Relaxed structures: P63/mmc InSe(0001) on P63/mmc MoTe2(0001)

7 cells of InSe(0001) on 9 of MoTe2(0001), with [1-540] along [11-20]; the film is strained by −0.1% and −0.1% in the plane and +0.2% along its normal. The learned potential PET-MAD placed the film on the substrate, for up to three pairs of terminations. DFT then relaxed up to 6 Å on each side of the interface, with the rest of the substrate held and the rest of the film rigid, and the same atoms of each slab alone.

The interface (42 In, 36 Mo, 42 Se and 72 Te atoms), relaxed in r2SCAN+rVV10:
192
Lattice="10.6375 0 0 -5.3187 9.2123 0 0 0 64" pbc="T T F"
Te 1.768 1.024 6.694
Te 5.314 1.024 6.694
Te 8.86 1.024 6.694
Te -0.005 4.094 6.694
Te 3.541 4.094 6.694
Te 7.087 4.094 6.694
Te -1.778 7.165 6.694
Te 1.768 7.165 6.694
Te 5.314 7.165 6.694
Mo -0.007 2.048 8.484
Mo 3.539 2.048 8.484
Mo 7.085 2.048 8.484
Mo -1.78 5.119 8.484
Mo 1.766 5.119 8.484
Mo 5.312 5.119 8.484
Mo -3.553 8.19 8.484
Mo -0.007 8.19 8.484
Mo 3.539 8.19 8.484
Te 1.767 1.024 10.277
Te 5.313 1.024 10.277
Te 8.859 1.024 10.277
Te -0.006 4.094 10.277
Te 3.54 4.094 10.277
Te 7.086 4.094 10.277
Te -1.779 7.165 10.277
Te 1.767 7.165 10.277
Te 5.313 7.165 10.277
Te 0 2.047 13.755
Te 3.546 2.047 13.755
Te 7.092 2.047 13.755
Te -1.773 5.118 13.755
Te 1.773 5.118 13.755
Te 5.319 5.118 13.755
Te -3.546 8.189 13.755
Te 0 8.189 13.755
Te 3.546 8.189 13.755
Mo 1.773 1.024 15.551
Mo 5.319 1.024 15.551
Mo 8.865 1.024 15.551
Mo 0 4.094 15.551
Mo 3.546 4.094 15.551
Mo 7.092 4.094 15.551
Mo -1.773 7.165 15.551
Mo 1.773 7.165 15.551
Mo 5.319 7.165 15.551
Te 0 2.047 17.346
Te 3.546 2.047 17.346
Te 7.092 2.047 17.346
Te -1.773 5.118 17.346
Te 1.773 5.118 17.346
Te 5.319 5.118 17.346
Te -3.546 8.189 17.346
Te 0 8.189 17.346
Te 3.546 8.189 17.346
Te 1.773 1.024 20.875
Te 5.319 1.024 20.875
Te 8.865 1.024 20.875
Te 0 4.094 20.875
Te 3.546 4.094 20.875
Te 7.092 4.094 20.875
Te -1.773 7.165 20.875
Te 1.773 7.165 20.875
Te 5.319 7.165 20.875
Mo 0 2.047 22.67
Mo 3.546 2.047 22.67
Mo 7.092 2.047 22.67
Mo -1.773 5.118 22.67
Mo 1.773 5.118 22.67
Mo 5.319 5.118 22.67
Mo -3.546 8.189 22.67
Mo 0 8.189 22.67
Mo 3.546 8.189 22.67
Te 1.773 1.024 24.466
Te 5.319 1.024 24.466
Te 8.865 1.024 24.466
Te 0 4.094 24.466
Te 3.546 4.094 24.466
Te 7.092 4.094 24.466
Te -1.773 7.165 24.466
Te 1.773 7.165 24.466
Te 5.319 7.165 24.466
Te 7.103 2.045 27.93
Te 0.005 2.053 27.93
Te 3.564 2.054 27.928
Te -1.776 5.111 27.922
Te 1.78 5.112 27.932
Te 5.319 5.124 27.93
Te -3.542 8.202 27.92
Te 0.017 8.183 27.921
Te 3.554 8.194 27.93
Mo 1.787 1.04 29.716
Mo 5.336 1.016 29.718
Mo 8.876 1.026 29.729
Mo -0.001 4.096 29.723
Mo 3.554 4.097 29.729
Mo 7.085 4.091 29.722
Mo -1.768 7.164 29.701
Mo 1.789 7.157 29.721
Mo 5.327 7.176 29.72
Te 3.573 2.044 31.511
Te 7.099 2.042 31.52
Te 0.012 2.055 31.52
Te -1.788 5.124 31.496
Te 1.771 5.11 31.519
Te 5.322 5.134 31.517
Te -3.527 8.207 31.487
Te 0.007 8.169 31.491
Te 3.557 8.191 31.52
Se 9.056 1.036 35.045
Se 2.211 2.355 35.065
Se 6.021 3.668 35.058
Se -0.798 4.988 35.082
Se 2.984 6.303 35.06
Se -3.863 7.601 35.098
Se -0.064 8.954 35.091
In 0.69 0.602 36.334
In 4.493 1.933 36.344
In 8.302 3.226 36.328
In 1.475 4.549 36.346
In 5.251 5.848 36.347
In -1.571 7.179 36.347
In 2.23 8.498 36.333
In 0.7 0.599 39.122
In 4.499 1.918 39.126
In 8.299 3.23 39.119
In 1.464 4.547 39.127
In 5.258 5.86 39.127
In -1.577 7.179 39.128
In 2.222 8.494 39.122
Se 9.059 1.037 40.391
Se 2.221 2.353 40.391
Se 6.02 3.67 40.391
Se -0.818 4.985 40.391
Se 2.981 6.302 40.391
Se -3.858 7.618 40.391
Se -0.059 8.934 40.391
Se 0.704 0.598 43.529
Se 4.503 1.914 43.529
Se 8.302 3.23 43.529
Se 1.464 4.546 43.529
Se 5.263 5.862 43.529
Se -1.575 7.178 43.529
Se 2.224 8.494 43.529
In 9.062 1.037 44.801
In 2.223 2.353 44.801
In 6.022 3.669 44.801
In -0.816 4.985 44.801
In 2.983 6.301 44.801
In -3.855 7.617 44.801
In -0.056 8.933 44.801
In 9.062 1.039 47.592
In 2.224 2.355 47.592
In 6.023 3.671 47.592
In -0.816 4.987 47.592
In 2.984 6.303 47.592
In -3.855 7.619 47.592
In -0.056 8.935 47.592
Se 0.705 0.6 48.862
Se 4.504 1.916 48.862
Se 8.303 3.232 48.862
Se 1.465 4.548 48.862
Se 5.264 5.864 48.862
Se -1.575 7.181 48.862
Se 2.224 8.497 48.862
Se 9.058 1.039 52.002
Se 2.219 2.355 52.002
Se 6.018 3.671 52.002
Se -0.82 4.987 52.002
Se 2.979 6.303 52.002
Se -3.859 7.619 52.002
Se -0.06 8.935 52.002
In 0.7 0.6 53.272
In 4.499 1.916 53.272
In 8.298 3.232 53.272
In 1.46 4.548 53.272
In 5.259 5.864 53.272
In -1.579 7.181 53.272
In 2.22 8.496 53.272
In 0.709 0.601 56.069
In 4.508 1.917 56.069
In 8.307 3.233 56.069
In 1.468 4.549 56.069
In 5.267 5.865 56.069
In -1.571 7.181 56.069
In 2.228 8.498 56.069
Se 9.067 1.038 57.342
Se 2.229 2.354 57.342
Se 6.028 3.67 57.342
Se -0.811 4.986 57.342
Se 2.989 6.302 57.342
Se -3.85 7.619 57.342
Se -0.051 8.934 57.342

The strained slab of P63/mmc InSe(0001) alone (42 In and 42 Se atoms), relaxed in r2SCAN+rVV10:
84
Lattice="10.6375 0 0 -5.3187 9.2123 0 0 0 35.84" pbc="T T F"
Se 9.066 1.037 6.775
Se 2.228 2.353 6.775
Se 6.027 3.67 6.775
Se -0.811 4.985 6.775
Se 2.988 6.301 6.775
Se -3.85 7.618 6.775
Se -0.051 8.934 6.775
In 0.708 0.599 8.049
In 4.507 1.915 8.049
In 8.306 3.231 8.049
In 1.468 4.547 8.049
In 5.267 5.863 8.049
In -1.572 7.179 8.049
In 2.227 8.495 8.049
In 0.699 0.598 10.845
In 4.498 1.914 10.845
In 8.297 3.23 10.845
In 1.459 4.546 10.845
In 5.258 5.862 10.845
In -1.58 7.178 10.845
In 2.219 8.494 10.845
Se 9.056 1.037 12.113
Se 2.218 2.353 12.113
Se 6.017 3.669 12.113
Se -0.822 4.985 12.113
Se 2.978 6.301 12.113
Se -3.861 7.617 12.113
Se -0.062 8.934 12.113
Se 0.701 0.598 15.252
Se 4.5 1.914 15.252
Se 8.299 3.23 15.252
Se 1.461 4.546 15.252
Se 5.26 5.862 15.252
Se -1.578 7.178 15.252
Se 2.221 8.494 15.252
In 9.059 1.036 16.524
In 2.22 2.353 16.524
In 6.019 3.669 16.524
In -0.819 4.985 16.524
In 2.98 6.301 16.524
In -3.858 7.617 16.524
In -0.059 8.933 16.524
In 9.059 1.039 19.315
In 2.221 2.355 19.315
In 6.02 3.671 19.315
In -0.818 4.987 19.315
In 2.981 6.303 19.315
In -3.858 7.619 19.315
In -0.059 8.935 19.315
Se 0.702 0.6 20.585
Se 4.501 1.916 20.585
Se 8.3 3.232 20.585
Se 1.462 4.548 20.585
Se 5.261 5.864 20.585
Se -1.578 7.181 20.585
Se 2.221 8.496 20.585
Se 9.055 1.039 23.725
Se 2.216 2.355 23.725
Se 6.015 3.671 23.725
Se -0.823 4.987 23.725
Se 2.976 6.303 23.725
Se -3.862 7.619 23.725
Se -0.063 8.935 23.725
In 0.697 0.6 24.995
In 4.496 1.916 24.995
In 8.296 3.232 24.995
In 1.457 4.548 24.995
In 5.256 5.864 24.995
In -1.582 7.18 24.995
In 2.217 8.496 24.995
In 0.706 0.601 27.792
In 4.505 1.917 27.792
In 8.304 3.233 27.792
In 1.465 4.549 27.792
In 5.264 5.865 27.792
In -1.574 7.181 27.792
In 2.225 8.497 27.792
Se 9.064 1.038 29.065
Se 2.226 2.354 29.065
Se 6.025 3.67 29.065
Se -0.814 4.986 29.065
Se 2.986 6.302 29.065
Se -3.853 7.618 29.065
Se -0.054 8.934 29.065
